Relaxed point defects in Ni18Ge7Si2 (P-6m2)

Each is one defect in a periodic cell, named by the atoms that it adds and removes. Nearby atoms may have rearranged, and its site needn't be the most stable one. Unless it was free, the lattice is the bulk crystal's, which may come from another functional.

One interstitial C atom (CGe14Ni36Si4), relaxed in r2SCAN with the lattice free:
55
Lattice="0 0 6.1557 5.3936 9.4598 0 -10.8888 0.0578 0" pbc="T T T"
Ni -3.41 1.97 1.519
Ni -0.034 2.441 1.517
Ni 2.034 5.126 1.534
Ni -5.487 5.566 1.519
Ni 3.303 8.244 1.499
Ni -3.391 8.255 1.517
Ni -0.031 8.704 1.534
Ge -5.484 9.516 1.494
Si -5.413 3.212 1.623
Ni -2.122 5.112 1.561
Si -0.021 6.325 1.56
Ni -7.462 2.029 1.794
Ni -9.393 0.913 3.071
Ni -1.471 0.878 3.071
Ni -5.392 1.435 3.071
Ge -1.836 3.16 3.071
Ge 1.737 3.209 3.071
Ni -3.969 4.045 3.071
Ni -6.941 4.117 3.071
Ni -0.047 4.662 3.071
Ge -3.669 6.335 3.071
Ge 3.599 6.34 3.071
Ni -1.474 7.134 3.071
Ni 1.418 7.156 3.071
Ni -5.463 7.792 3.071
Ge -1.84 9.405 3.071
Ge 1.802 9.452 3.071
Ni -7.462 2.028 4.348
Si -5.413 3.212 4.519
Ni -3.41 1.97 4.623
Ni -0.034 2.441 4.625
Ni -2.122 5.112 4.581
Ni 2.034 5.126 4.608
Ni -5.487 5.566 4.623
Si -0.021 6.325 4.582
Ni 3.303 8.244 4.643
Ni -3.391 8.255 4.625
Ni -0.031 8.704 4.608
Ge -5.484 9.516 4.648
Ni -1.529 0.898 6.149
Ni -9.243 1 6.149
Ni -5.596 1.543 6.149
C -7.564 1.969 6.149
Ge -1.885 3.192 6.149
Ge 1.625 3.311 6.149
Ni -6.95 3.887 6.149
Ni -4.082 3.98 6.149
Ni -0.128 4.729 6.149
Ge -7.309 6.316 6.149
Ge -3.666 6.277 6.149
Ni -1.456 7.03 6.149
Ni 1.39 7.139 6.149
Ni -5.474 7.732 6.149
Ge -1.808 9.257 6.149
Ge 1.722 9.477 6.149
